Relaxed crystal structures

PrNi2Bi2 (P4/nmm), relaxed in r2SCAN+rVV10:
{"group": "P4/nmm", "origin": 2, "cell": {"a": 4.612, "c": 10.074}, "sites": [["Pr", "2c", 0.25, 0.25, 0.2326], ["Ni", "2a", 0.75, 0.25, 0], ["Ni", "2c", 0.25, 0.25, 0.6236], ["Bi", "2b", 0.75, 0.25, 0.5], ["Bi", "2c", 0.25, 0.25, 0.8755]]}

SrCuBi (P63/mmc), relaxed in r2SCAN+rVV10:
{"group": "P6_3/mmc", "cell": {"a": 4.61, "c": 8.85}, "sites": [["Sr", "2a", 0, 0, 0], ["Cu", "2c", "1/3", "2/3", 0.25], ["Bi", "2d", "1/3", "2/3", 0.75]]}

SrCuBi (P63/mmc), relaxed in PBEsol:
{"group": "P6_3/mmc", "cell": {"a": 4.593, "c": 8.771}, "sites": [["Sr", "2a", 0, 0, 0], ["Cu", "2c", "1/3", "2/3", 0.25], ["Bi", "2d", "1/3", "2/3", 0.75]]}

SmRhBi (Pnma), relaxed in r2SCAN+rVV10:
{"group": "Pnma", "cell": {"a": 7.315, "b": 4.682, "c": 7.991}, "sites": [["Sm", "4c", 0.0115, 0.25, 0.1992], ["Rh", "4c", 0.2953, 0.25, 0.919], ["Bi", "4c", 0.1876, 0.25, 0.5906]]}

Er6MnBi2 (P-62m), relaxed in r2SCAN+rVV10:
{"group": "P-62m", "cell": {"a": 8.113, "c": 4.307}, "sites": [["Er", "3f", 0.3975, 0, 0], ["Er", "3g", 0.7635, 0, 0.5], ["Mn", "1a", 0, 0, 0], ["Bi", "2d", "1/3", "2/3", 0.5]]}

Ho6FeBi2 (P-62m), relaxed in r2SCAN+rVV10:
{"group": "P-62m", "cell": {"a": 8.233, "c": 4.144}, "sites": [["Ho", "3f", 0.3959, 0, 0], ["Ho", "3g", 0.7665, 0, 0.5], ["Fe", "1a", 0, 0, 0], ["Bi", "2d", "1/3", "2/3", 0.5]]}

DyRhBi (P-62m), relaxed in r2SCAN+rVV10:
{"group": "P-62m", "cell": {"a": 7.574, "c": 3.939}, "sites": [["Dy", "3f", 0.3988, 0, 0], ["Rh", "1a", 0, 0, 0], ["Rh", "2d", "1/3", "2/3", 0.5], ["Bi", "3g", 0.7331, 0, 0.5]]}

DyRhIn (P-62m), relaxed in r2SCAN+rVV10:
{"group": "P-62m", "cell": {"a": 7.441, "c": 3.876}, "sites": [["Dy", "3f", 0.4068, 0, 0], ["Rh", "1a", 0, 0, 0], ["Rh", "2d", "1/3", "2/3", 0.5], ["In", "3g", 0.7435, 0, 0.5]]}

Hf6CoBi2 (P-62m), relaxed in r2SCAN+rVV10:
{"group": "P-62m", "cell": {"a": 7.778, "c": 3.604}, "sites": [["Hf", "3f", 0.3892, 0, 0], ["Hf", "3g", 0.7654, 0, 0.5], ["Co", "1a", 0, 0, 0], ["Bi", "2d", "1/3", "2/3", 0.5]]}

Nd3MnBi5 (P63/mcm), relaxed in r2SCAN+rVV10:
{"group": "P6_3/mcm", "cell": {"a": 9.62, "c": 6.438}, "sites": [["Nd", "6g", 0.3787, 0, 0.25], ["Mn", "2b", 0, 0, 0], ["Bi", "4d", "1/3", "2/3", 0], ["Bi", "6g", 0.7431, 0, 0.25]]}
